Relaxed structures from a DFT study of an O vacancy in amorphous In-Ga-Zn oxide (In:Ga:Zn = 5:1:6)

They can include metastable forms and reference structures, such as a clean host or a free molecule. Learned potentials proposed many of the starting structures, and made any amorphous part.

A periodic cell (Ga6In30O89Zn36, charge +2), relaxed in r2SCAN:
161
Lattice="12.7801 0 0 0 12.7801 0 0 0 12.7801" pbc="T T T"
Zn 1.545 3.015 0.01
O 8.005 5.061 0.063
Zn 11.827 1.408 0.209
Zn 1.874 5.954 0.16
Zn 8.143 7.039 0.307
O 12.175 9.898 0.331
O 2.232 10.25 0.3
O 7.347 0.078 0.43
Zn 9.75 3.964 0.366
Zn 4.779 7.474 0.563
In 11.655 6.248 0.769
O 5.393 9.643 0.78
O 4.187 12.713 0.825
O 10.813 12.604 0.981
In 8.959 1.022 1.242
O 0.331 2.327 1.272
O 5.36 2.759 1.271
In 5.873 11.713 1.33
Zn 6.874 3.958 1.357
O 0.725 5.424 1.629
O 8.541 2.982 1.731
In 8.678 9.85 1.792
O 7.774 7.986 1.948
O 10.778 4.627 2.005
O 1.291 8.414 2.206
O 11.138 7.537 2.346
Zn 2.586 9.887 2.262
O 4.621 7.248 2.43
In 12.169 9.342 2.363
Zn 1.162 1.268 2.75
Zn 12.524 3.929 2.724
Ga 4.965 1.919 2.849
O 10.343 10.37 2.813
O 7.052 10.726 2.819
O 6.841 5.144 2.892
In 5.766 8.945 2.872
O 1.965 11.688 3.011
Zn 10.783 12.31 3.048
O 3.123 1.452 3.213
O 5.66 0.205 3.251
O 9.067 0.429 3.293
In 1.434 6.538 3.335
In 9.268 3.986 3.428
Zn 7.71 6.757 3.412
O 2.887 5.066 3.459
O 12.472 0.22 3.593
In 4.903 5.485 3.559
O 4.056 9.967 3.697
In 3.777 12.2 3.943
O 0.733 2.832 4.032
Ga 10.998 6.726 3.986
Zn 7.464 12.265 4.082
O 4.97 3.196 4.174
O 12.399 5.568 4.263
O 9.308 5.992 4.255
O 12.447 10.131 4.284
In 2.759 3.253 4.445
Ga 0.76 11.61 4.481
O 6.577 7.92 4.567
O 7.894 3.034 4.672
O 10.753 3.076 4.721
Zn 10.543 9.883 4.882
O 1.731 7.542 5.138
O 8.659 10.479 5.143
Zn 12.34 1.538 5.156
In 9.243 1.635 5.344
O 11.107 8.024 5.28
Zn 3.208 8.941 5.277
O 5.075 5.365 5.631
O 1.9 10.384 5.647
Zn 0.421 8.928 5.695
In 6.366 3.738 5.836
O 10.529 0.059 5.894
O 7.742 0.132 5.956
In 7.477 9.042 5.977
O 3.967 12.518 5.989
In 11.986 4.47 6.065
Zn 8.86 6.074 6.141
O 0.564 12.634 6.064
O 2.959 2.729 6.369
Ga 9.232 11.628 6.506
O 12.355 2.544 6.909
O 3.732 7.871 6.885
O 10.797 10.295 6.916
O 7.54 5.069 7.045
Zn 5.261 6.498 7.015
Zn 5.13 11.421 7.041
O 1.07 4.861 7.054
O 10.52 5.609 7.143
O 8.701 7.832 7.13
Zn 11.861 11.949 7.181
In 1.895 6.747 7.252
In 2.111 11.757 7.251
In 4.228 1.485 7.378
In 10.852 7.97 7.406
O 6.273 9.938 7.393
O 9.118 2.283 7.458
O 6.03 2.572 7.585
O 0.255 8.216 7.565
In 1.485 2.835 7.81
In 7.508 0.978 8.027
Zn 10.974 1.988 8.17
O 3.623 10.589 8.173
O 8.598 11.737 8.235
O 5.594 0.048 8.319
O 2.404 0.783 8.3
Zn 4.73 8.916 8.259
In 8.938 4.267 8.374
O 5.802 7.176 8.677
O 11.414 0.226 8.801
Zn 7.723 7.502 8.823
O 0.8 11.161 8.937
Zn 7.227 10.653 9.032
O 3.508 2.963 9.208
Zn 12.626 9.468 9.156
O 2.636 6.349 9.351
O 10.919 8.425 9.542
O 10.562 3.382 9.558
Zn 5.593 3.047 9.676
O 12.423 5.868 9.667
O 8.706 6.046 9.728
Zn 9.847 12.28 9.678
O 0.653 2.255 9.791
Zn 0.237 0.108 9.881
O 8.449 0.822 10.043
O 7.618 3.509 9.992
O 7.85 9.057 9.991
In 2.729 10.248 10.036
Zn 4.859 12.506 10.104
Zn 2.603 1.492 10.203
Zn 3.042 4.523 10.196
O 4.499 9.052 10.337
In 4.449 6.941 10.427
Zn 1.054 6.953 10.389
In 12.425 3.96 10.499
O 5.08 4.872 10.544
In 10.623 6.431 10.504
O 1.198 8.973 10.615
Zn 9.204 2.472 10.71
O 6.339 11.342 10.665
O 3.073 12.152 10.731
O 5.518 1.451 10.917
In 7.096 5.292 10.992
O 10.632 11.093 10.977
In 9.633 9.275 11.118
Zn 7.141 0.289 11.334
O 1.594 4.464 11.564
In 6.35 9.443 11.622
O 6.316 7.249 11.946
O 0.212 12.694 11.935
O 11.143 4.881 11.98
O 2.691 1.651 12.164
O 3.345 6.907 12.25
O 9.931 7.454 12.243
O 10.088 2.101 12.411
O 0.384 7.247 12.35
Ga 0.973 9.003 12.528
Ga 11.603 11.523 12.462
Zn 4.647 1.664 12.636
O 8.275 9.903 12.588
In 2.352 12.332 12.7

A periodic cell (Ga6In30O89Zn36, charge +2), relaxed in HSE06:
161
Lattice="12.7801 0 0 0 12.7801 0 0 0 12.7801" pbc="T T T"
O 8.006 5.06 0.057
Zn 11.818 1.401 0.219
Zn 1.9 5.953 0.165
Zn 8.156 7.045 0.293
O 12.172 9.907 0.346
O 2.205 10.255 0.329
O 7.35 0.081 0.431
Zn 9.756 3.976 0.376
Zn 4.808 7.463 0.567
In 11.7 6.228 0.777
O 5.419 9.655 0.777
O 4.19 12.686 0.805
O 10.797 12.607 0.966
In 8.948 1.036 1.243
O 0.344 2.312 1.259
O 5.372 2.739 1.277
In 5.879 11.716 1.327
Zn 6.883 3.956 1.381
O 0.754 5.432 1.648
O 8.558 2.992 1.752
In 8.659 9.843 1.782
O 7.788 7.98 1.94
O 10.807 4.614 2.008
O 11.158 7.509 2.338
O 1.274 8.415 2.28
Zn 2.554 9.895 2.295
O 4.633 7.264 2.436
In 12.152 9.323 2.367
Zn 12.561 3.923 2.713
Zn 1.161 1.259 2.756
O 10.328 10.353 2.792
O 7.049 10.727 2.808
Ga 4.968 1.919 2.857
O 6.791 5.162 2.88
In 5.757 8.961 2.877
O 1.968 11.702 3.048
Zn 10.776 12.3 3.027
O 5.648 0.197 3.247
O 3.132 1.454 3.213
O 9.068 0.435 3.278
In 9.319 3.966 3.439
In 1.426 6.537 3.367
Zn 7.698 6.75 3.401
O 2.885 5.077 3.505
O 12.461 0.216 3.594
In 4.888 5.506 3.572
O 4.056 9.975 3.711
O 0.754 2.828 4.026
Ga 10.992 6.715 3.983
In 3.778 12.205 3.95
Zn 7.471 12.28 4.069
O 4.974 3.184 4.186
O 9.305 5.973 4.24
O 12.396 5.57 4.281
O 12.429 10.138 4.272
In 2.773 3.242 4.443
Ga 0.742 11.612 4.489
O 6.596 7.952 4.55
O 7.922 3.049 4.676
O 10.762 3.065 4.745
Zn 10.531 9.883 4.882
Zn 12.341 1.553 5.149
O 1.716 7.538 5.162
O 8.651 10.482 5.155
O 11.087 8.02 5.269
Zn 3.18 8.949 5.292
In 9.241 1.642 5.366
O 5.126 5.369 5.621
Zn 0.402 8.931 5.69
O 1.872 10.387 5.661
In 6.385 3.736 5.828
O 10.514 0.067 5.9
O 7.745 0.145 5.952
In 7.482 9.042 5.977
O 3.959 12.522 5.987
In 11.999 4.487 6.084
Zn 8.878 6.058 6.141
O 0.559 12.638 6.064
O 2.954 2.732 6.368
Ga 9.224 11.636 6.504
O 12.367 2.566 6.911
O 3.712 7.857 6.894
O 10.793 10.297 6.912
O 7.573 5.036 7.041
Zn 5.221 6.495 7.019
O 1.07 4.874 7.081
O 10.543 5.627 7.137
O 8.694 7.826 7.12
Zn 5.117 11.426 7.055
In 2.105 11.773 7.245
Zn 11.85 11.96 7.176
In 1.875 6.758 7.265
In 4.226 1.49 7.363
In 10.84 7.965 7.396
O 6.268 9.932 7.376
O 9.116 2.275 7.474
O 6.027 2.559 7.561
O 0.235 8.206 7.561
In 1.492 2.847 7.807
In 7.504 0.975 8.023
O 3.604 10.576 8.146
Zn 10.988 2.001 8.172
O 8.588 11.739 8.227
O 5.591 0.059 8.312
O 2.418 0.791 8.295
Zn 4.735 8.908 8.251
In 8.925 4.252 8.39
O 5.798 7.166 8.676
O 11.411 0.233 8.806
Zn 7.722 7.491 8.822
O 0.796 11.157 8.913
Zn 7.223 10.644 9.021
Zn 12.617 9.462 9.134
O 3.505 2.986 9.202
O 2.639 6.368 9.362
O 10.899 8.422 9.523
O 10.562 3.395 9.561
Zn 5.588 3.047 9.678
O 12.418 5.889 9.697
O 8.705 6.035 9.734
Zn 9.842 12.277 9.668
O 0.654 2.294 9.778
Zn 0.223 0.077 9.886
O 8.442 0.817 10.039
O 7.616 3.509 9.997
O 7.845 9.055 9.985
In 2.727 10.231 9.998
Zn 4.859 12.5 10.099
Zn 2.598 1.521 10.187
Zn 3.047 4.543 10.201
O 4.49 9.048 10.323
In 4.465 6.944 10.43
Zn 1.064 6.961 10.409
In 12.426 3.984 10.492
O 5.097 4.883 10.543
In 10.613 6.438 10.505
O 1.189 8.994 10.612
Zn 9.209 2.46 10.704
O 6.335 11.33 10.658
O 3.07 12.115 10.709
O 5.51 1.442 10.914
In 7.102 5.283 10.997
O 10.616 11.085 10.981
In 9.62 9.274 11.102
Zn 7.133 0.277 11.328
O 1.595 4.458 11.576
In 6.356 9.444 11.62
O 6.327 7.258 11.932
O 0.204 12.677 11.927
O 11.158 4.899 11.987
O 2.695 1.618 12.146
O 9.932 7.47 12.216
O 3.387 6.874 12.25
O 10.078 2.113 12.423
O 0.417 7.264 12.377
Ga 0.955 9.034 12.512
Ga 11.589 11.519 12.461
Zn 4.653 1.647 12.642
O 8.276 9.894 12.582
In 2.375 12.306 12.663
Zn 1.564 2.987 12.775

A periodic cell (Ga6In30O89Zn36, charge +2), relaxed in r2SCAN:
161
Lattice="12.7801 0 0 0 12.7801 0 0 0 12.7801" pbc="T T T"
Zn 4.794 1.76 0.019
Zn 1.542 3.031 0.045
Zn 2.026 5.879 0.134
Zn 11.852 1.436 0.216
Zn 8.404 7.025 0.161
Zn 9.836 3.995 0.308
O 12.314 9.961 0.315
O 4.383 12.658 0.425
O 7.458 0.003 0.526
In 11.783 6.257 0.689
Zn 5.34 6.914 0.78
O 5.303 8.898 0.961
O 10.863 12.615 0.964
In 8.993 1.085 1.269
O 0.332 2.349 1.306
Zn 6.899 4.151 1.259
Zn 3.373 9.502 1.313
O 5.708 2.665 1.513
In 5.855 11.951 1.586
O 8.56 3.094 1.742
O 0.889 5.534 1.67
O 1.562 8.621 1.752
In 8.776 9.812 1.751
O 10.919 4.641 1.912
O 8.585 7.784 1.882
O 6.174 5.817 2.244
In 12.375 9.41 2.332
O 11.574 7.511 2.366
O 4.243 10.77 2.541
O 7.139 10.639 2.671
Zn 12.762 4.103 2.766
O 10.464 10.338 2.804
Zn 1.008 1.333 2.892
Zn 10.744 12.294 3.011
Zn 7.722 6.756 3.15
In 1.813 6.863 3.083
In 5.567 9.255 3.187
O 9.068 0.44 3.294
Ga 6.013 2.113 3.263
O 5.801 0.269 3.433
In 9.516 3.898 3.367
O 3.113 5.249 3.424
O 2.142 12.606 3.366
O 3.858 7.993 3.588
O 12.359 0.194 3.705
In 4.891 6.179 3.934
Ga 10.976 6.663 3.879
O 1.044 2.949 3.952
O 9.222 5.889 4.104
O 7.524 2.85 4.319
O 12.185 5.372 4.297
O 12.666 10.118 4.264
In 3.948 11.935 4.258
O 6.556 7.717 4.411
Zn 7.238 11.846 4.355
O 4.851 2.844 4.452
Ga 0.924 11.674 4.466
In 2.895 3.589 4.633
O 10.572 2.929 4.817
Zn 10.506 9.877 4.775
O 1.524 7.428 5.078
O 5.662 10.491 5.051
In 9.032 1.499 5.244
O 11.007 7.993 5.174
O 8.617 10.416 5.173
Zn 3.071 8.725 5.322
O 2.429 10.562 5.297
Zn 12.074 1.175 5.38
Zn 0.175 8.693 5.562
O 4.905 5.234 5.763
In 6.261 3.61 5.915
In 7.165 9.105 5.917
O 7.699 0.039 6.046
O 10.467 0.063 6.032
Zn 8.763 6.109 6.008
In 11.872 4.402 6.09
O 0.54 12.405 6.144
O 3.981 12.604 6.219
O 2.983 2.834 6.504
Ga 9.238 11.534 6.571
O 10.763 10.216 6.827
O 12.26 2.45 6.854
O 7.526 4.962 6.873
O 3.591 7.688 6.968
O 8.527 7.835 6.979
O 0.965 4.775 7.067
O 10.399 5.601 7.084
Zn 5.19 11.295 7.055
Zn 5.08 6.274 7.251
In 1.739 6.655 7.321
In 10.675 8.009 7.329
In 2.19 11.683 7.259
O 9.004 2.259 7.368
Zn 11.917 11.733 7.369
In 4.193 1.474 7.522
O 0.163 8.162 7.463
O 6.04 2.488 7.665
In 1.366 2.712 7.747
O 6.239 9.736 7.669
In 7.487 0.89 8.092
Zn 10.824 1.884 8.087
O 2.243 0.771 8.299
In 8.93 4.256 8.275
Zn 4.635 8.776 8.346
O 3.532 10.429 8.262
O 8.606 11.634 8.306
O 5.608 12.711 8.44
Zn 7.653 7.557 8.749
O 11.397 0.223 8.838
O 5.756 7.007 8.807
O 0.643 11.133 8.78
Zn 12.67 9.366 9.089
Zn 7.169 10.633 9.159
O 3.681 2.828 9.304
O 2.695 6.244 9.442
O 10.889 8.418 9.43
O 10.567 3.35 9.47
O 12.471 5.841 9.553
O 8.733 6.064 9.591
Zn 9.854 12.253 9.719
Zn 0.316 0.12 9.786
O 0.696 2.277 9.793
Zn 5.682 2.971 9.791
O 7.682 3.505 9.934
O 7.844 8.994 10.023
O 8.456 0.782 10.092
Zn 2.609 1.506 10.245
Zn 3.108 4.405 10.202
In 2.818 10.219 10.236
Zn 4.917 12.545 10.275
In 12.438 3.947 10.435
In 10.661 6.412 10.356
Zn 1.084 6.881 10.375
O 1.203 8.905 10.517
O 4.524 8.937 10.471
In 4.468 6.836 10.627
O 3.028 12.271 10.605
Zn 9.237 2.458 10.676
O 5.13 4.782 10.679
O 6.313 11.261 10.835
In 7.179 5.297 10.891
O 10.641 11.069 11.012
O 5.666 1.459 11.068
In 9.646 9.256 11.052
Zn 7.204 0.198 11.444
O 1.621 4.442 11.55
In 6.339 9.323 11.74
O 11.21 4.891 11.897
O 6.547 7.13 11.907
O 0.268 12.739 11.902
O 10.167 7.46 12.123
O 2.804 1.763 12.242
O 0.54 7.174 12.286
O 10.1 2.12 12.415
Ga 11.669 11.555 12.432
Ga 1.021 8.968 12.489
O 2.408 10.278 12.521
O 3.682 6.678 12.595
O 8.276 9.757 12.575
In 2.419 12.445 12.622
O 8.124 5.041 12.754

A periodic cell (Ga6In30O89Zn36, charge +2), relaxed in HSE06:
161
Lattice="12.7801 0 0 0 12.7801 0 0 0 12.7801" pbc="T T T"
Zn 4.803 1.742 0.03
Zn 1.555 3.001 0.029
Zn 2.041 5.873 0.126
Zn 11.836 1.426 0.225
Zn 8.417 7.027 0.158
Zn 9.844 4.012 0.314
O 12.329 9.97 0.326
O 7.44 0.037 0.547
O 4.365 12.651 0.456
In 11.823 6.244 0.694
Zn 5.352 6.929 0.772
O 10.852 12.609 0.935
O 5.307 8.909 0.964
In 8.977 1.116 1.273
O 0.345 2.32 1.284
Zn 6.908 4.155 1.295
Zn 3.378 9.528 1.316
O 5.716 2.657 1.535
In 5.849 11.973 1.609
O 0.92 5.563 1.689
In 8.756 9.822 1.745
O 8.577 3.126 1.773
O 1.563 8.629 1.758
O 10.953 4.639 1.907
O 8.558 7.807 1.873
O 6.176 5.83 2.254
In 12.36 9.394 2.326
O 11.564 7.499 2.357
O 4.251 10.772 2.559
O 7.13 10.651 2.668
Zn 0.024 4.127 2.78
O 10.45 10.334 2.79
Zn 1.009 1.323 2.891
Zn 10.754 12.297 2.975
In 1.86 6.888 3.079
Zn 7.73 6.77 3.153
In 5.569 9.264 3.183
O 9.118 0.498 3.273
Ga 6.005 2.106 3.286
In 9.57 3.906 3.367
O 2.14 12.592 3.382
O 5.78 0.266 3.451
O 3.127 5.266 3.462
O 3.871 7.992 3.595
O 12.361 0.19 3.706
O 1.093 2.953 3.917
In 4.907 6.186 3.933
Ga 10.979 6.66 3.878
O 9.226 5.885 4.096
O 12.666 10.114 4.238
O 7.507 2.824 4.336
O 12.149 5.348 4.314
In 3.925 11.922 4.27
O 6.561 7.746 4.402
Zn 7.179 11.824 4.394
O 4.849 2.838 4.474
Ga 0.917 11.667 4.467
In 2.914 3.581 4.624
O 10.547 2.939 4.846
Zn 10.486 9.873 4.762
O 1.512 7.43 5.06
O 5.651 10.486 5.056
In 9.023 1.499 5.236
O 10.996 7.991 5.17
O 8.6 10.411 5.185
Zn 3.059 8.719 5.325
O 2.421 10.557 5.314
Zn 12.06 1.152 5.388
Zn 0.158 8.687 5.545
O 4.977 5.25 5.747
In 6.281 3.605 5.922
In 7.162 9.1 5.921
O 7.705 0.043 6.041
O 10.453 0.065 6.028
Zn 8.781 6.094 6.018
In 11.856 4.408 6.115
O 0.538 12.393 6.142
O 3.964 12.607 6.223
O 2.975 2.866 6.512
Ga 9.229 11.54 6.564
O 12.263 2.455 6.843
O 10.752 10.215 6.812
O 7.562 4.928 6.875
O 3.555 7.666 6.976
O 8.524 7.831 6.976
O 0.937 4.785 7.092
O 10.404 5.602 7.102
Zn 5.169 11.294 7.067
Zn 5.037 6.277 7.253
In 1.709 6.656 7.312
In 10.662 8.029 7.324
In 2.182 11.688 7.266
O 8.997 2.245 7.38
Zn 11.91 11.729 7.364
In 4.184 1.488 7.504
O 0.149 8.153 7.452
O 6.035 2.473 7.651
In 1.356 2.716 7.734
O 6.228 9.729 7.657
In 7.485 0.884 8.086
Zn 10.825 1.887 8.081
O 2.242 0.784 8.284
In 8.929 4.241 8.29
Zn 4.629 8.77 8.345
O 3.511 10.416 8.263
O 8.598 11.632 8.296
O 5.61 12.716 8.426
O 11.386 0.223 8.835
O 5.744 7.016 8.797
Zn 7.651 7.542 8.754
O 0.625 11.131 8.753
Zn 12.677 9.355 9.082
Zn 7.167 10.621 9.148
O 3.696 2.83 9.302
O 10.876 8.417 9.414
O 10.568 3.351 9.474
O 2.704 6.247 9.454
O 12.464 5.862 9.575
O 8.734 6.052 9.605
Zn 9.848 12.244 9.712
Zn 0.295 0.099 9.785
O 0.695 2.312 9.772
Zn 5.686 2.963 9.8
O 7.684 3.506 9.942
O 7.848 8.992 10.02
O 8.449 0.769 10.093
Zn 2.606 1.513 10.22
Zn 3.116 4.409 10.202
In 2.837 10.2 10.242
Zn 4.928 12.545 10.26
In 12.437 3.969 10.422
In 10.655 6.423 10.356
Zn 1.097 6.886 10.385
O 1.206 8.919 10.523
O 4.527 8.927 10.479
In 4.482 6.832 10.625
O 3.036 12.248 10.581
Zn 9.237 2.442 10.671
O 5.152 4.793 10.67
O 6.312 11.247 10.831
In 7.19 5.288 10.904
In 9.637 9.255 11.047
O 10.635 11.055 11.011
O 5.667 1.445 11.075
Zn 7.201 0.178 11.452
O 1.622 4.433 11.558
In 6.35 9.319 11.737
O 11.224 4.909 11.898
O 6.559 7.136 11.898
O 0.272 12.72 11.883
O 10.164 7.475 12.103
O 2.81 1.738 12.216
O 0.558 7.183 12.296
O 10.082 2.134 12.431
Ga 11.67 11.546 12.422
Ga 1.026 8.977 12.495
O 2.412 10.282 12.519
O 3.705 6.654 12.584
O 8.276 9.772 12.571
In 2.433 12.438 12.58
O 8.122 5.043 12.758

A periodic cell (Ga6In30O89Zn36, charge +2), relaxed in r2SCAN:
161
Lattice="12.7801 0 0 0 12.7801 0 0 0 12.7801" pbc="T T T"
Zn 11.773 1.444 0.233
Zn 1.906 5.896 0.196
Zn 8.222 6.964 0.197
Zn 9.815 3.948 0.329
O 12.135 9.931 0.32
O 7.248 0.031 0.455
O 4.178 12.773 0.642
O 5.556 9.55 0.699
In 11.67 6.263 0.763
Zn 4.471 7.997 0.817
O 10.783 12.613 0.993
O 5.454 2.783 1.129
In 8.864 1.03 1.197
O 0.37 2.272 1.216
Zn 6.913 4.036 1.255
In 5.701 11.645 1.372
O 8.582 3.021 1.709
O 0.834 5.637 1.773
O 8.132 7.918 1.814
In 8.633 9.877 1.801
O 1.344 8.695 1.895
O 10.889 4.634 2.004
Zn 2.507 10.274 1.99
O 11.252 7.522 2.391
In 12.133 9.372 2.356
Zn 1.216 1.312 2.694
Ga 5.064 2.038 2.739
O 6.745 5.285 2.7
O 4.208 7.604 2.742
Zn 12.7 4.197 2.838
O 4.187 10.697 2.767
O 7.028 10.725 2.832
O 10.33 10.386 2.902
O 3.195 1.588 3.077
In 1.987 6.936 3.075
O 1.807 11.909 3.056
Zn 10.667 12.344 3.07
O 5.687 0.34 3.21
Zn 7.877 6.746 3.224
O 8.982 0.468 3.255
In 5.562 9.187 3.293
In 9.373 3.937 3.405
O 3.066 5.211 3.475
O 12.318 0.396 3.655
In 5.048 5.776 3.718
O 0.859 2.897 3.933
In 3.742 12.428 3.88
Ga 11.065 6.648 3.987
Zn 7.357 12.329 4.014
O 5.057 3.231 4.127
O 9.355 5.931 4.236
O 12.581 10.054 4.298
Ga 0.499 11.746 4.347
In 2.883 3.378 4.376
O 12.43 5.531 4.414
O 6.603 7.649 4.4
O 7.948 3.026 4.63
O 10.738 3.053 4.779
O 1.948 7.917 4.918
Zn 10.444 9.787 4.866
Zn 12.3 1.847 4.978
O 8.509 10.245 5.19
In 9.231 1.557 5.329
O 11.159 7.974 5.281
O 5.054 9.685 5.334
Zn 3.584 8.527 5.643
Zn 0.307 8.616 5.595
In 6.383 3.651 5.78
O 5.055 5.29 5.75
O 10.448 12.636 5.769
O 7.698 0.077 5.893
In 7.139 8.908 5.972
O 3.763 12.33 5.95
Zn 8.805 6.057 6.097
O 0.63 12.066 6.12
O 2.97 2.581 6.221
In 11.996 4.53 6.196
Ga 9.088 11.505 6.416
O 12.432 2.512 6.843
O 10.725 10.177 6.878
Zn 5.029 11.045 6.889
O 7.512 4.997 7.013
O 1.11 4.834 7.141
O 8.602 7.785 7.063
Zn 11.743 11.849 7.123
In 4.269 1.306 7.178
O 10.465 5.593 7.172
O 3.715 7.461 7.24
Zn 5.39 6.118 7.328
O 9.125 2.196 7.425
In 10.732 8.034 7.408
In 2.121 11.711 7.446
O 6.014 2.446 7.521
O 0.29 8.174 7.526
In 1.836 6.656 7.696
O 6.281 9.678 7.701
In 1.595 2.828 7.758
In 7.479 0.876 7.997
Zn 11.012 1.961 8.1
O 3.445 10.253 8.07
O 5.561 12.596 8.107
O 2.464 0.798 8.231
O 8.601 11.713 8.181
In 8.966 4.221 8.313
Zn 4.768 8.66 8.446
O 11.407 0.185 8.705
Zn 7.784 7.514 8.848
O 5.917 6.898 8.929
O 0.793 11.144 9.04
O 3.481 3.046 9.085
Zn 7.306 10.597 9.054
Zn 12.675 9.423 9.164
O 10.593 3.324 9.511
O 10.984 8.387 9.519
Zn 5.587 3.009 9.6
O 12.512 5.817 9.627
Zn 9.847 12.253 9.628
O 0.673 2.214 9.728
O 8.801 5.994 9.655
O 2.682 6.306 9.658
Zn 0.17 0.108 9.875
O 7.624 3.474 9.883
O 8.427 0.758 10.025
O 8.031 9.034 10.017
Zn 4.937 12.427 9.961
Zn 2.678 1.506 10.071
In 2.781 10.139 10.143
Zn 3.095 4.44 10.313
In 10.685 6.371 10.447
O 4.528 8.95 10.423
In 12.461 3.898 10.467
O 3.13 12.132 10.54
Zn 9.186 2.429 10.644
Zn 1.045 6.894 10.555
O 1.188 8.904 10.634
O 6.368 11.273 10.644
O 5.085 4.722 10.706
In 4.554 6.838 10.73
O 5.548 1.381 10.758
In 7.146 5.268 10.878
O 10.713 11.112 10.917
In 9.786 9.26 11.167
Zn 7.148 0.189 11.348
O 1.603 4.456 11.623
In 6.526 9.37 11.611
O 6.517 7.181 11.805
O 0.195 12.753 11.909
O 2.778 1.731 11.987
O 11.236 4.837 11.962
O 10.078 7.4 12.204
O 10.043 2.072 12.369
O 0.407 7.229 12.397
Zn 4.751 1.673 12.511
O 3.436 6.902 12.525
Ga 11.596 11.572 12.451
In 2.367 12.458 12.474
Ga 0.952 9.016 12.581
O 8.42 9.998 12.568
O 8.111 4.996 12.717
Zn 1.567 2.945 12.752
O 2.237 10.375 12.778

A periodic cell (Ga6In30O89Zn36, charge +2), relaxed in HSE06:
161
Lattice="12.7801 0 0 0 12.7801 0 0 0 12.7801" pbc="T T T"
O 2.225 10.39 0.02
Zn 11.764 1.426 0.235
Zn 1.94 5.889 0.198
Zn 8.254 6.963 0.18
Zn 9.826 3.958 0.34
O 12.138 9.937 0.334
O 7.253 0.026 0.46
O 4.181 12.738 0.624
O 5.574 9.544 0.688
In 11.709 6.251 0.763
Zn 4.518 7.971 0.835
O 10.767 12.61 0.974
O 5.464 2.766 1.14
In 8.849 1.045 1.199
O 0.391 2.226 1.19
Zn 6.919 4.038 1.267
In 5.701 11.632 1.371
O 8.59 3.031 1.731
O 0.868 5.646 1.784
O 8.294 7.87 1.82
In 8.607 9.852 1.8
O 1.335 8.711 1.905
O 10.91 4.633 2.006
Zn 2.488 10.298 2.004
O 11.317 7.491 2.401
In 12.115 9.362 2.355
O 6.674 5.346 2.642
Zn 1.21 1.3 2.696
Ga 5.068 2.037 2.75
O 4.206 7.605 2.757
O 4.184 10.708 2.767
O 7.015 10.708 2.828
Zn 12.722 4.23 2.869
O 10.312 10.374 2.88
Zn 10.66 12.337 3.039
O 3.204 1.586 3.086
In 1.998 6.96 3.07
O 1.813 11.919 3.091
O 5.68 0.336 3.212
O 8.983 0.475 3.243
Zn 7.844 6.746 3.222
In 5.522 9.208 3.338
In 9.407 3.925 3.413
O 3.034 5.221 3.529
O 12.309 0.379 3.66
In 5.012 5.754 3.704
O 0.869 2.889 3.925
In 3.745 12.432 3.883
Ga 11.043 6.64 3.99
Zn 7.364 12.337 3.998
O 5.055 3.237 4.13
O 9.338 5.916 4.228
O 12.555 10.059 4.284
In 2.882 3.362 4.374
O 12.388 5.513 4.448
O 6.625 7.716 4.388
Ga 0.488 11.739 4.354
O 7.957 3.042 4.63
O 10.727 3.032 4.787
O 1.928 7.95 4.887
Zn 10.435 9.796 4.859
Zn 12.295 1.855 4.967
O 8.508 10.264 5.204
In 9.219 1.565 5.337
O 11.133 7.971 5.28
O 5.018 9.683 5.351
Zn 0.283 8.607 5.586
O 5.122 5.316 5.721
Zn 3.543 8.532 5.674
In 6.399 3.657 5.782
O 10.44 12.655 5.784
O 7.699 0.093 5.888
O 3.76 12.356 5.946
In 7.155 8.922 5.974
Zn 8.817 6.043 6.106
O 0.638 12.037 6.124
O 2.982 2.614 6.232
In 11.994 4.535 6.228
Ga 9.085 11.527 6.415
O 12.44 2.526 6.841
O 10.723 10.18 6.874
Zn 5.015 11.053 6.887
O 7.533 4.973 7.022
O 8.598 7.782 7.06
Zn 11.743 11.854 7.12
In 4.27 1.316 7.169
O 1.097 4.84 7.176
O 10.464 5.578 7.186
O 3.679 7.439 7.247
Zn 5.35 6.129 7.322
O 9.12 2.191 7.434
In 10.712 8.06 7.4
O 6.012 2.439 7.503
O 0.284 8.158 7.521
In 2.124 11.734 7.453
In 1.811 6.651 7.733
O 6.277 9.68 7.682
In 1.599 2.84 7.756
In 7.476 0.877 7.991
O 3.419 10.244 8.041
Zn 11.018 1.966 8.099
O 5.557 12.608 8.099
O 2.474 0.815 8.224
O 8.589 11.718 8.174
In 8.963 4.211 8.325
Zn 4.769 8.657 8.434
O 11.402 0.188 8.709
O 5.901 6.917 8.911
Zn 7.78 7.499 8.851
Zn 7.3 10.59 9.042
O 0.788 11.139 9.015
O 3.48 3.067 9.088
Zn 12.676 9.41 9.152
O 10.597 3.33 9.514
O 10.969 8.384 9.497
Zn 5.59 3.008 9.61
O 12.515 5.835 9.649
Zn 9.841 12.251 9.62
O 0.674 2.246 9.719
O 8.802 5.985 9.666
O 2.681 6.325 9.676
Zn 0.155 0.083 9.878
O 7.625 3.478 9.89
O 8.42 0.757 10.021
O 8.028 9.035 10.009
Zn 4.938 12.423 9.956
Zn 2.672 1.537 10.06
In 2.775 10.118 10.107
Zn 3.104 4.462 10.319
In 10.683 6.373 10.438
O 4.513 8.944 10.408
In 12.464 3.917 10.459
O 3.126 12.095 10.51
Zn 9.191 2.42 10.641
Zn 1.048 6.908 10.582
O 1.181 8.924 10.646
O 6.366 11.261 10.638
O 5.104 4.743 10.692
In 4.574 6.846 10.73
O 5.544 1.373 10.761
In 7.158 5.259 10.89
O 10.687 11.101 10.926
In 9.772 9.252 11.155
Zn 7.144 0.174 11.346
O 1.611 4.447 11.635
In 6.533 9.37 11.605
O 6.54 7.186 11.786
O 0.187 12.731 11.895
O 2.783 1.697 11.975
O 11.254 4.85 11.962
O 10.109 7.409 12.174
O 10.031 2.082 12.385
O 0.445 7.237 12.423
Ga 11.586 11.561 12.446
In 2.384 12.436 12.434
Zn 4.757 1.648 12.524
O 3.495 6.865 12.538
Ga 0.952 9.033 12.6
O 8.414 9.959 12.571
Zn 1.584 2.92 12.741
O 8.117 4.991 12.713
